Relaxed structures from a DFT study of P on Si's site next to P on Si's site in Si3N4 (P63/m)

They can include metastable forms and reference structures, such as a clean host or a free molecule. Learned potentials proposed many of the starting structures, and made any amorphous part.

A periodic cell (N96P2Si70, charge +2), relaxed in HSE06:
168
Lattice="0 -13.1593 0 11.3963 -6.5797 0 -3.7988 6.5797 11.6104" pbc="T T T"
N 8.617 -15.342 0.728
Si 5.396 -14.684 0.727
Si 10.01 -14.31 0.725
N 5.239 -12.945 0.741
N 1.378 -11.182 0.728
N 8.961 -11.195 0.718
Si -0.212 -10.485 0.724
Si 7.401 -10.478 0.717
N -0.003 -8.768 0.735
N 4.824 -8.757 0.727
Si 1.586 -8.093 0.725
Si 9.198 -8.094 0.717
Si 6.224 -7.755 0.721
N 1.395 -6.372 0.729
N 8.998 -6.379 0.723
N 5.161 -4.657 0.745
Si 3.581 -3.914 0.729
N 1.014 -2.167 0.731
N 3.805 -2.197 0.727
Si 2.424 -1.155 0.725
N 7.604 -8.774 0.76
N 10.379 -17.575 2.178
Si 7.811 -15.846 2.175
N 6.224 -15.149 2.178
N 2.41 -13.357 2.177
N 9.956 -13.351 2.185
Si 5.163 -12.024 2.192
Si 2.207 -11.637 2.177
Si 9.798 -11.633 2.155
N 3.814 -10.955 2.194
N 6.606 -10.962 2.249
Si 4 -9.248 2.155
N 10.005 -8.565 2.18
N 2.437 -8.534 2.183
Si 1.365 -5.428 2.179
Si 8.983 -5.432 2.171
Si 6.001 -5.055 2.195
N -0.021 -4.382 2.195
N 2.76 -4.401 2.178
N 7.592 -4.41 2.181
Si 0.214 -2.669 2.178
N 6.197 -6.844 2.259
N 8.618 -15.353 3.627
Si 5.391 -14.705 3.627
Si 10.007 -14.317 3.626
N 5.221 -12.97 3.627
N 1.381 -11.181 3.629
N 8.899 -11.124 3.626
Si -0.211 -10.487 3.627
P 7.374 -10.498 3.627
N -0.004 -8.77 3.625
N 7.532 -8.804 3.628
N 4.863 -8.73 3.628
Si 1.581 -8.093 3.628
Si 9.213 -8.09 3.627
P 6.189 -7.758 3.628
N 1.392 -6.374 3.629
N 8.982 -6.393 3.626
N 5.147 -4.63 3.628
Si 3.561 -3.906 3.629
N 1.012 -2.159 3.628
N 3.795 -2.197 3.629
Si 2.424 -1.147 3.629
N 6.606 -10.962 5.004
N 6.196 -6.845 4.997
Si 5.163 -12.024 5.062
Si 2.208 -11.637 5.081
N 3.815 -10.955 5.061
Si 4 -9.247 5.1
N 2.438 -8.534 5.073
N -1.441 -6.771 5.066
Si 1.365 -5.428 5.08
Si 8.983 -5.432 5.081
Si -1.599 -5.054 5.096
Si 6 -5.055 5.06
N -0.021 -4.382 5.062
N 2.76 -4.401 5.081
N 7.591 -4.41 5.072
Si 0.214 -2.669 5.078
Si 7.811 -2.687 5.08
N -1.391 -1.985 5.074
N 6.224 -1.991 5.077
N 2.41 -0.198 5.082
N -1.017 2.163 5.075
N 8.617 -15.342 6.526
N 5.239 -12.946 6.513
N 1.379 -11.183 6.531
N 8.962 -11.193 6.532
Si -0.212 -10.486 6.53
Si 7.402 -10.478 6.536
N -0.003 -8.769 6.513
N 4.825 -8.757 6.528
N 7.604 -8.774 6.497
Si 1.586 -8.094 6.532
Si 9.198 -8.093 6.537
Si 6.224 -7.755 6.535
Si -1.386 -7.731 6.526
N 1.396 -6.372 6.53
N 8.996 -6.379 6.529
N 5.159 -4.658 6.51
Si 3.58 -3.913 6.529
N 1.014 -2.166 6.526
N 3.805 -2.197 6.533
Si 5.396 -1.525 6.527
Si 2.425 -1.154 6.534
Si 5.177 -12.005 7.977
N 3.799 -10.966 7.972
N 6.575 -10.976 7.962
Si 4.005 -9.253 7.99
N 2.428 -8.543 7.978
N -1.411 -6.786 7.977
N 6.197 -6.79 7.961
Si 1.376 -5.427 7.985
Si -1.588 -5.065 7.991
Si 6.007 -5.064 7.973
N -0.003 -4.385 7.978
N 2.777 -4.404 7.984
N 7.594 -4.389 7.976
Si 0.213 -2.671 7.981
Si 7.811 -2.674 7.982
N -1.374 -1.97 7.982
N 6.224 -1.973 7.978
N 2.401 -0.205 7.986
Si -2.42 1.155 7.984
Si 2.207 1.518 7.986
N -1.017 2.17 7.979
Si 7.386 -10.486 9.43
N 0.002 -8.775 9.428
N 4.819 -8.754 9.431
N 7.599 -8.773 9.422
Si 1.59 -8.099 9.434
Si -1.377 -7.735 9.431
Si 6.22 -7.735 9.429
N 1.41 -6.373 9.44
N -2.429 -4.613 9.433
N 5.166 -4.62 9.424
Si 3.585 -3.907 9.434
N 1.02 -2.17 9.434
N 3.801 -2.194 9.448
Si -2.208 -1.516 9.435
Si 5.392 -1.52 9.429
Si 2.424 -1.154 9.438
N -2.396 0.205 9.433
N 5.211 0.206 9.425
N 1.373 1.962 9.441
Si -0.212 2.67 9.434
N -2.779 4.405 9.433
Si 5.178 -12.005 10.878
N 3.797 -10.968 10.887
N 6.579 -10.986 10.881
Si 4.011 -9.253 10.884
N 2.427 -8.551 10.886
N -1.4 -6.785 10.885
N 6.185 -6.786 10.881
Si 1.377 -5.426 10.888
Si -1.593 -5.063 10.886
Si 6.009 -5.064 10.87
N -0.001 -4.386 10.894
N 2.775 -4.396 10.902
N 7.594 -4.386 10.891
Si 0.207 -2.674 10.876
Si 7.812 -2.672 10.884
N -1.372 -1.964 10.889
N 6.223 -1.972 10.884
N 2.402 -0.21 10.906
Si -2.422 1.154 10.885
Si 2.209 1.516 10.89
N -1.02 2.172 10.887

A periodic cell (N96P2Si70), relaxed in HSE06:
168
Lattice="0 -13.1593 0 11.3963 -6.5797 0 -3.7988 6.5797 11.6104" pbc="T T T"
N 8.611 -15.331 0.727
Si 5.397 -14.676 0.728
Si 10.011 -14.311 0.723
N 5.213 -12.949 0.735
N 1.37 -11.19 0.725
N 8.975 -11.181 0.728
Si -0.215 -10.485 0.718
Si 7.4 -10.471 0.748
N -0.008 -8.77 0.712
N 4.827 -8.759 0.728
Si 1.582 -8.101 0.705
Si 6.234 -7.734 0.742
N 1.398 -6.378 0.715
N 8.989 -6.351 0.738
N 5.164 -4.623 0.729
Si 3.583 -3.911 0.724
N 1.075 -2.224 0.712
N 3.813 -2.196 0.727
Si 2.436 -1.158 0.723
N 7.624 -8.768 0.76
Si 9.211 -8.066 0.812
N 10.367 -17.553 2.169
Si 7.801 -15.822 2.179
N 6.226 -15.114 2.182
N 2.387 -13.369 2.178
N 9.971 -13.362 2.18
Si 5.172 -12.016 2.193
Si 2.209 -11.64 2.178
Si 9.782 -11.643 2.177
N 3.806 -10.965 2.174
N 6.624 -11.033 2.236
Si 3.997 -9.24 2.178
N 2.406 -8.554 2.158
N 10.166 -8.401 2.232
N 6.202 -6.797 2.189
Si 1.37 -5.44 2.172
Si 8.941 -5.385 2.171
Si 5.988 -5.082 2.185
N -0.023 -4.403 2.18
N 2.768 -4.415 2.172
N 7.567 -4.371 2.186
Si 0.268 -2.709 2.163
N 8.61 -15.332 3.63
Si 5.388 -14.688 3.635
Si 10.011 -14.317 3.627
N 5.184 -12.968 3.632
N 1.386 -11.166 3.628
N 8.898 -11.192 3.628
Si -0.213 -10.491 3.625
P 7.383 -10.444 3.629
N 7.483 -8.911 3.63
N -0.008 -8.773 3.624
N 4.751 -8.71 3.626
Si 1.585 -8.107 3.622
Si 6.247 -7.792 3.628
N 1.398 -6.381 3.627
N 8.973 -6.35 3.625
N 5.15 -4.624 3.629
Si 3.57 -3.914 3.63
N 1.104 -2.284 3.628
N 3.807 -2.203 3.631
Si 2.433 -1.161 3.629
P -1.022 -0.763 3.627
N 6.624 -11.034 5.024
N -1.231 -1.822 5.023
Si 5.173 -12.017 5.071
Si 2.21 -11.64 5.078
N 3.807 -10.966 5.084
Si 3.998 -9.241 5.074
N 2.407 -8.553 5.086
N -1.425 -6.782 5.075
N 6.201 -6.796 5.067
Si 1.37 -5.439 5.082
Si 8.941 -5.385 5.08
Si -1.615 -5.063 5.079
Si 5.987 -5.082 5.074
N -0.024 -4.402 5.075
N 2.768 -4.414 5.089
N 7.566 -4.371 5.07
Si 0.268 -2.708 5.093
Si 7.799 -2.662 5.082
N 6.225 -1.956 5.088
N 2.388 -0.211 5.08
N -1.029 2.186 5.08
Si 9.211 -8.067 6.442
N 8.609 -15.33 6.533
N 5.215 -12.95 6.53
N 1.372 -11.191 6.53
N 8.974 -11.18 6.528
Si -0.213 -10.486 6.529
Si 7.399 -10.471 6.51
N -0.008 -8.77 6.534
N 4.829 -8.761 6.524
N 7.624 -8.768 6.498
Si 1.582 -8.1 6.536
Si -1.386 -7.731 6.531
Si 6.234 -7.734 6.514
N 1.399 -6.376 6.539
N 8.987 -6.351 6.512
N 5.162 -4.623 6.53
Si 3.583 -3.91 6.539
N 1.075 -2.224 6.545
N 3.813 -2.196 6.538
Si 5.397 -1.517 6.546
Si 2.436 -1.158 6.537
N -1.362 -1.95 7.929
Si 5.18 -12.004 7.982
N 3.8 -10.965 7.984
N 6.581 -10.978 7.958
Si 4.016 -9.25 7.977
N 2.429 -8.546 7.983
N -1.413 -6.781 7.981
N 6.194 -6.788 7.975
Si 1.379 -5.425 7.99
Si -1.588 -5.057 7.982
Si 6.004 -5.065 7.979
N 0 -4.384 7.985
N 2.783 -4.409 7.997
N 7.593 -4.384 7.98
Si 0.217 -2.669 7.978
Si 7.806 -2.671 7.988
N 6.225 -1.964 8.004
N 2.397 -0.206 7.985
Si -2.424 1.156 7.973
Si 2.21 1.519 7.983
N -1.02 2.174 7.98
Si 7.385 -10.483 9.42
N 0.001 -8.772 9.433
N 4.822 -8.754 9.432
N 7.603 -8.771 9.415
Si 1.593 -8.097 9.436
Si -1.379 -7.732 9.433
Si 6.223 -7.732 9.427
N 1.41 -6.372 9.443
N -2.427 -4.609 9.43
N 5.171 -4.612 9.436
Si 3.588 -3.906 9.449
N 1.02 -2.171 9.433
Si -2.2 -1.519 9.395
Si 2.424 -1.153 9.44
N -2.392 0.204 9.42
N 5.213 0.208 9.437
N 1.374 1.966 9.435
Si -0.21 2.671 9.431
N -2.781 4.408 9.435
N 3.804 -2.193 9.452
Si 5.397 -1.517 9.469
Si 5.175 -12.002 10.886
N 3.796 -10.964 10.887
N 6.578 -10.983 10.874
Si 4.011 -9.252 10.882
N 2.43 -8.543 10.886
N -1.406 -6.783 10.886
N 6.185 -6.783 10.883
Si 1.379 -5.421 10.894
Si -1.591 -5.058 10.884
Si 6.011 -5.059 10.883
N -0.001 -4.384 10.886
N 2.782 -4.398 10.912
N 7.598 -4.386 10.88
Si 0.214 -2.668 10.885
Si 7.814 -2.671 10.89
N -1.373 -1.966 10.863
N 6.234 -1.95 10.936
N 2.399 -0.209 10.893
Si -2.42 1.151 10.874
Si 2.207 1.514 10.89
N -1.016 2.167 10.879

A periodic cell (N96P2Si70, charge -2), relaxed in HSE06:
168
Lattice="0 -13.1593 0 11.3963 -6.5797 0 -3.7988 6.5797 11.6104" pbc="T T T"
N 8.616 -15.329 0.722
Si 5.404 -14.677 0.73
Si 10.01 -14.296 0.731
N 5.216 -12.95 0.731
N 1.365 -11.191 0.727
N 8.94 -11.237 0.711
Si -0.225 -10.486 0.724
Si 7.397 -10.475 0.74
N -0.012 -8.768 0.715
N 4.812 -8.761 0.731
N 7.587 -8.779 0.701
Si 1.58 -8.105 0.723
Si 6.227 -7.741 0.732
N 1.421 -6.385 0.733
N 9.009 -6.385 0.7
N 5.176 -4.615 0.724
Si 3.594 -3.908 0.732
N 1.084 -2.222 0.711
N 3.822 -2.192 0.731
Si 2.427 -1.167 0.729
Si 9.22 -8.136 0.779
N 10.043 -8.762 2.027
N 7.583 -4.382 2.149
N 10.362 -17.548 2.169
Si 7.814 -15.84 2.176
N 6.238 -15.118 2.175
N 2.389 -13.372 2.183
N 9.968 -13.339 2.177
Si 5.171 -12.018 2.191
Si 2.194 -11.647 2.186
Si 9.808 -11.584 2.168
N 3.797 -10.972 2.177
N 6.618 -11.034 2.232
Si 3.994 -9.246 2.183
N 2.404 -8.564 2.171
N 6.179 -6.801 2.179
Si 1.399 -5.445 2.19
Si 8.954 -5.445 2.156
Si 6.008 -5.08 2.182
N 0.027 -4.438 2.201
N 2.81 -4.437 2.179
Si 0.182 -2.696 2.157
N 8.612 -15.326 3.622
Si 5.402 -14.697 3.631
Si 10.003 -14.298 3.618
N 5.19 -12.973 3.626
N 1.365 -11.156 3.632
N 8.891 -11.205 3.632
Si -0.241 -10.452 3.634
P 7.388 -10.444 3.626
N 7.46 -8.917 3.637
N -0.003 -8.74 3.609
N 4.744 -8.711 3.628
Si 1.591 -8.104 3.633
Si 6.249 -7.785 3.627
N 1.441 -6.386 3.644
N 8.903 -6.327 3.588
N 5.186 -4.611 3.636
Si 3.596 -3.917 3.634
N 1.104 -2.311 3.621
N 3.815 -2.202 3.63
Si 2.409 -1.186 3.626
P -0.928 -0.379 4.172
N 6.622 -11.041 5.024
Si 5.168 -12.018 5.061
Si 2.188 -11.646 5.076
N 3.794 -10.972 5.078
Si 3.997 -9.246 5.075
N 2.406 -8.561 5.098
N -1.425 -6.779 5.078
N 6.181 -6.802 5.07
Si 9.083 -5.48 5.091
Si 1.383 -5.43 5.084
Si -1.612 -5.059 5.075
Si 6.048 -5.075 5.08
N -0.018 -4.413 5.086
N 2.79 -4.421 5.089
N 7.625 -4.407 5.118
Si 0.238 -2.706 5.071
Si 7.838 -2.714 5.086
N 6.249 -1.973 5.074
N -1.246 -1.848 5.123
N 2.388 -0.216 5.076
N -1.097 2.394 5.1
N 8.608 -15.31 6.546
N 5.211 -12.952 6.515
N 1.349 -11.188 6.528
N 8.973 -11.184 6.532
Si 7.396 -10.475 6.508
Si -0.232 -10.444 6.536
N 4.83 -8.767 6.525
N 7.614 -8.778 6.525
Si 1.591 -8.087 6.545
Si 9.206 -8.066 6.513
Si -1.389 -7.721 6.536
Si 6.239 -7.732 6.516
N 1.418 -6.366 6.541
N 5.177 -4.619 6.529
Si 3.598 -3.912 6.534
N 1.078 -2.239 6.544
N 3.819 -2.195 6.524
Si 5.407 -1.522 6.516
Si 2.43 -1.169 6.529
N 0.005 -8.735 6.571
N 8.903 -6.37 6.61
Si 5.171 -12.003 7.966
N 3.788 -10.966 7.967
N 6.576 -10.983 7.956
Si 4.017 -9.253 7.976
N 2.436 -8.54 7.99
N -1.412 -6.774 7.991
N 6.172 -6.788 7.98
Si 1.384 -5.42 7.989
Si -1.588 -5.053 7.986
Si 6.003 -5.061 7.983
N 0.001 -4.386 7.992
N 2.789 -4.41 7.992
N 7.581 -4.366 8.024
Si 0.216 -2.668 7.98
Si 7.804 -2.658 7.994
N -1.365 -1.965 7.99
N 6.224 -1.954 7.971
N 2.383 -0.206 7.977
Si -2.446 1.165 8.009
Si 2.195 1.518 7.974
N -1.031 2.187 7.992
Si 7.381 -10.482 9.42
N 0.003 -8.769 9.445
N 4.825 -8.763 9.43
N 7.601 -8.77 9.424
Si 1.593 -8.098 9.439
Si -1.384 -7.732 9.441
Si 6.221 -7.731 9.428
N 1.41 -6.373 9.44
N -2.432 -4.612 9.433
N 5.16 -4.618 9.436
Si 3.586 -3.902 9.446
N 1.018 -2.175 9.44
N 3.795 -2.189 9.418
Si -2.203 -1.511 9.43
Si 5.389 -1.511 9.425
Si 2.418 -1.153 9.434
N 5.195 0.214 9.409
N 1.371 1.971 9.432
Si -0.218 2.673 9.439
N -2.781 4.413 9.442
N -2.393 0.212 9.461
N 6.218 -1.951 10.846
Si 5.18 -12.022 10.878
N 3.801 -10.97 10.869
N 6.576 -10.982 10.87
Si 4.019 -9.26 10.883
N 2.437 -8.543 10.885
N -1.398 -6.781 10.891
N 6.193 -6.786 10.878
Si 1.376 -5.422 10.891
Si -1.597 -5.061 10.889
Si 6.004 -5.06 10.884
N -0.006 -4.387 10.886
N 2.771 -4.401 10.901
N 7.591 -4.383 10.904
Si 0.209 -2.672 10.89
Si 7.791 -2.656 10.906
N -1.378 -1.976 10.886
N 2.38 -0.206 10.884
Si -2.424 1.161 10.906
Si 2.21 1.516 10.886
N -1.012 2.169 10.892

A periodic cell (N96P2Si70, charge +2), relaxed in DD-r2SCAN (24.8% exact exchange):
168
Lattice="0 -13.1054 0 11.3496 -6.5527 0 -3.7832 6.5527 11.5686" pbc="T T T"
N 8.579 -15.28 0.726
Si 5.372 -14.621 0.725
Si 9.966 -14.254 0.724
N 5.216 -12.89 0.74
N 1.373 -11.138 0.727
N 8.925 -11.149 0.717
Si -0.209 -10.443 0.722
Si 7.373 -10.435 0.715
N -0.004 -8.732 0.733
N 4.802 -8.722 0.726
Si 1.578 -8.057 0.723
Si 9.158 -8.058 0.716
Si 6.196 -7.725 0.719
N 8.96 -6.35 0.721
N 1.388 -6.344 0.727
N 5.141 -4.638 0.743
Si 3.568 -3.898 0.727
N 1.007 -2.16 0.729
N 3.789 -2.188 0.725
Si 2.412 -1.152 0.723
N 7.572 -8.738 0.758
Si 9.758 -11.588 2.149
Si 3.981 -9.209 2.148
N 10.338 -17.502 2.171
Si 7.775 -15.78 2.168
N 6.196 -15.085 2.171
N 2.399 -13.305 2.17
N 9.914 -13.298 2.178
Si 5.143 -11.973 2.185
Si 2.198 -11.592 2.17
N 3.798 -10.91 2.187
N 6.58 -10.915 2.242
N 2.425 -8.498 2.176
N 9.962 -8.529 2.174
Si 1.361 -5.403 2.172
Si 8.947 -5.408 2.164
Si 5.976 -5.037 2.188
N -0.022 -4.364 2.188
N 2.751 -4.382 2.171
N 7.559 -4.391 2.174
Si 0.21 -2.657 2.171
N 6.171 -6.819 2.252
N 8.579 -15.291 3.615
Si 5.367 -14.641 3.615
Si 9.964 -14.26 3.614
N 5.199 -12.913 3.615
N 1.376 -11.136 3.617
N 8.864 -11.079 3.614
P 7.346 -10.455 3.615
Si -0.209 -10.444 3.615
N 7.501 -8.768 3.616
N -0.005 -8.734 3.613
N 4.841 -8.696 3.615
Si 1.573 -8.057 3.616
Si 9.174 -8.053 3.615
P 6.162 -7.728 3.616
N 8.944 -6.364 3.614
N 1.386 -6.345 3.617
N 5.128 -4.613 3.616
Si 3.549 -3.89 3.617
N 1.005 -2.151 3.616
N 3.779 -2.188 3.617
Si 2.411 -1.144 3.617
Si 5.143 -11.972 5.045
N 3.798 -10.91 5.044
N 6.58 -10.915 4.987
N 6.17 -6.819 4.98
N -1.435 -6.746 5.049
Si 5.976 -5.037 5.043
N -0.021 -4.364 5.045
Si 2.199 -11.592 5.064
Si 3.981 -9.209 5.083
N 2.425 -8.498 5.055
Si 1.361 -5.403 5.062
Si 8.947 -5.407 5.064
Si -1.592 -5.035 5.079
N 2.75 -4.381 5.063
N 7.559 -4.391 5.055
Si 0.21 -2.657 5.06
Si 7.776 -2.675 5.062
N -1.388 -1.976 5.057
N 6.196 -1.98 5.06
N 2.399 -0.199 5.065
N -1.012 2.156 5.058
N 8.579 -15.28 6.504
N 5.217 -12.89 6.49
N 1.374 -11.138 6.508
N 8.926 -11.148 6.51
Si -0.209 -10.443 6.507
Si 7.374 -10.435 6.514
N -0.004 -8.733 6.49
N 4.802 -8.723 6.505
N 7.572 -8.738 6.474
Si 1.578 -8.058 6.509
Si 9.158 -8.057 6.514
Si -1.383 -7.702 6.503
Si 6.196 -7.725 6.513
N 8.958 -6.35 6.506
N 1.39 -6.344 6.507
N 5.139 -4.639 6.488
Si 3.567 -3.897 6.506
N 1.007 -2.159 6.504
N 3.789 -2.188 6.51
Si 5.373 -1.516 6.505
Si 2.412 -1.151 6.511
Si 5.157 -11.954 7.949
N 3.783 -10.921 7.944
N 6.549 -10.929 7.935
N -1.406 -6.76 7.949
N 6.171 -6.765 7.934
Si 5.983 -5.046 7.946
N 7.562 -4.37 7.948
Si 3.985 -9.215 7.962
N 2.415 -8.507 7.95
Si 1.372 -5.403 7.957
Si -1.582 -5.047 7.963
N -0.004 -4.367 7.95
N 2.767 -4.385 7.957
Si 0.209 -2.659 7.954
Si 7.776 -2.662 7.955
N -1.371 -1.961 7.954
N 6.196 -1.964 7.951
N 2.39 -0.206 7.958
Si -2.409 1.152 7.957
Si 2.198 1.51 7.958
N -1.012 2.163 7.951
Si 7.358 -10.444 9.397
N 0.001 -8.739 9.395
N 4.797 -8.719 9.398
N 7.567 -8.737 9.39
Si 1.582 -8.063 9.401
Si -1.374 -7.705 9.398
Si 6.192 -7.705 9.396
N 1.403 -6.345 9.406
N -2.418 -4.595 9.4
N 5.146 -4.602 9.391
Si 3.573 -3.891 9.401
N 1.013 -2.163 9.401
N 3.785 -2.185 9.414
Si -2.2 -1.507 9.402
Si 5.368 -1.511 9.396
Si 2.412 -1.151 9.404
N -2.387 0.207 9.4
N 5.188 0.207 9.392
N 1.368 1.953 9.408
Si -0.209 2.659 9.401
N -2.771 4.386 9.4
Si 5.157 -11.953 10.84
N 3.78 -10.923 10.849
N 6.553 -10.94 10.843
Si 3.991 -9.215 10.846
N 2.414 -8.515 10.847
N -1.395 -6.76 10.847
N 6.159 -6.76 10.843
Si 1.372 -5.402 10.849
Si -1.586 -5.045 10.847
Si 5.985 -5.046 10.832
Si 0.202 -2.662 10.837
Si 7.776 -2.66 10.845
N 6.195 -1.963 10.846
Si -2.411 1.151 10.847
N -1.014 2.165 10.848
N -0.001 -4.368 10.855
N 2.765 -4.377 10.863
N 7.562 -4.367 10.852
N -1.369 -1.955 10.85
N 2.391 -0.211 10.867
Si 2.2 1.508 10.852

A periodic cell (N96P2Si70), relaxed in DD-r2SCAN (24.8% exact exchange):
168
Lattice="0 -13.1054 0 11.3496 -6.5527 0 -3.7832 6.5527 11.5686" pbc="T T T"
N 8.575 -15.269 0.725
Si 5.375 -14.612 0.726
Si 9.969 -14.254 0.721
N 5.193 -12.893 0.733
N 1.368 -11.145 0.724
N 8.941 -11.136 0.726
Si -0.21 -10.442 0.717
Si 7.373 -10.428 0.745
N -0.007 -8.734 0.711
N 4.806 -8.724 0.726
Si 1.576 -8.066 0.703
Si 6.207 -7.704 0.739
N 1.394 -6.349 0.713
N 8.954 -6.322 0.737
N 5.146 -4.604 0.726
Si 3.573 -3.895 0.722
N 1.068 -2.215 0.711
N 3.798 -2.186 0.725
Si 2.424 -1.154 0.722
N 7.593 -8.732 0.758
Si 9.172 -8.031 0.811
N 10.327 -17.478 2.162
Si 7.767 -15.755 2.172
N 6.199 -15.051 2.175
N 2.379 -13.317 2.172
N 9.932 -13.309 2.173
Si 5.154 -11.964 2.186
Si 2.202 -11.594 2.171
Si 9.745 -11.597 2.169
N 6.6 -10.985 2.228
N 3.792 -10.92 2.167
Si 3.979 -9.201 2.171
N 2.396 -8.517 2.151
N 10.121 -8.369 2.226
N 6.177 -6.77 2.181
Si 1.368 -5.416 2.164
Si 8.906 -5.36 2.163
Si 5.965 -5.062 2.177
N -0.021 -4.385 2.172
N 2.761 -4.396 2.165
N 7.537 -4.352 2.178
Si 0.266 -2.699 2.157
N 8.573 -15.269 3.618
Si 5.366 -14.624 3.623
Si 9.969 -14.259 3.615
N 5.165 -12.911 3.62
N 1.384 -11.119 3.615
N 8.866 -11.145 3.616
Si -0.209 -10.447 3.612
P 7.358 -10.4 3.617
N 7.454 -8.873 3.617
N -0.007 -8.736 3.612
N 4.733 -8.676 3.613
Si 1.578 -8.072 3.61
Si 6.222 -7.76 3.615
N 1.394 -6.353 3.614
N 8.936 -6.32 3.613
N 5.132 -4.605 3.617
Si 3.559 -3.898 3.618
N 1.101 -2.278 3.616
N 3.793 -2.193 3.619
Si 2.422 -1.159 3.617
P -1.026 -0.761 3.615
N 6.601 -10.985 5.006
N -1.228 -1.816 5.004
Si 5.155 -11.965 5.054
Si 2.202 -11.595 5.06
N 3.792 -10.92 5.066
Si 3.98 -9.202 5.056
N 2.397 -8.517 5.068
N -1.418 -6.756 5.057
N 6.177 -6.769 5.05
Si 1.368 -5.415 5.065
Si 8.906 -5.36 5.063
Si 5.965 -5.062 5.056
Si -1.605 -5.044 5.062
N -0.021 -4.385 5.058
N 2.761 -4.395 5.071
N 7.536 -4.352 5.053
Si 0.266 -2.698 5.074
Si 7.766 -2.649 5.064
N 6.198 -1.946 5.071
N 2.38 -0.212 5.062
N -1.023 2.18 5.062
Si 9.172 -8.031 6.418
N 8.573 -15.268 6.511
N 5.195 -12.894 6.507
N 1.369 -11.146 6.507
N 8.941 -11.135 6.505
Si -0.209 -10.443 6.506
Si 7.373 -10.428 6.488
N -0.007 -8.734 6.51
N 4.808 -8.726 6.501
N 7.593 -8.731 6.476
Si 1.576 -8.064 6.512
Si -1.381 -7.701 6.508
Si 6.207 -7.704 6.492
N 1.395 -6.347 6.516
N 8.952 -6.323 6.489
N 5.145 -4.604 6.507
Si 3.572 -3.894 6.516
N 1.068 -2.214 6.521
N 3.798 -2.187 6.515
Si 5.374 -1.508 6.523
Si 2.425 -1.155 6.513
N 6.557 -10.932 7.93
Si 3.997 -9.212 7.949
N 6.17 -6.762 7.947
Si 0.214 -2.657 7.95
N -1.358 -1.941 7.9
Si -2.411 1.154 7.945
Si 5.161 -11.952 7.954
N 3.785 -10.92 7.955
N 2.418 -8.51 7.955
N -1.406 -6.755 7.953
Si 1.376 -5.4 7.962
Si -1.579 -5.038 7.955
Si 5.982 -5.046 7.951
N 0.001 -4.366 7.957
N 2.774 -4.389 7.969
N 7.563 -4.366 7.951
Si 7.772 -2.659 7.96
N 6.198 -1.954 7.976
N 2.388 -0.207 7.956
Si 2.202 1.51 7.954
N -1.012 2.167 7.951
Si 7.359 -10.44 9.387
N 0.002 -8.735 9.399
N 4.801 -8.719 9.398
N 7.573 -8.735 9.382
Si 1.586 -8.061 9.402
Si -1.374 -7.702 9.4
Si 6.196 -7.702 9.393
N 1.405 -6.343 9.41
N -2.414 -4.591 9.397
N 5.153 -4.594 9.402
Si 3.577 -3.89 9.415
N 1.015 -2.163 9.4
N 3.79 -2.183 9.419
Si -2.191 -1.51 9.362
Si 5.374 -1.508 9.436
Si 2.413 -1.15 9.406
N -2.381 0.206 9.387
N 5.192 0.21 9.403
N 1.371 1.957 9.401
Si -0.206 2.66 9.398
N -2.771 4.389 9.402
Si 5.157 -11.951 10.848
N 3.781 -10.918 10.848
N 6.554 -10.936 10.836
Si 3.993 -9.213 10.844
N 2.419 -8.507 10.848
N -1.399 -6.757 10.847
N 6.162 -6.757 10.844
Si -1.583 -5.039 10.846
Si 5.988 -5.04 10.844
N 0 -4.366 10.847
N 7.568 -4.368 10.841
Si 0.211 -2.656 10.846
N -1.368 -1.957 10.824
Si -2.407 1.149 10.835
N -1.009 2.16 10.841
Si 1.377 -5.396 10.856
N 2.774 -4.379 10.873
Si 7.78 -2.659 10.852
N 6.207 -1.941 10.898
N 2.39 -0.21 10.853
Si 2.2 1.506 10.851
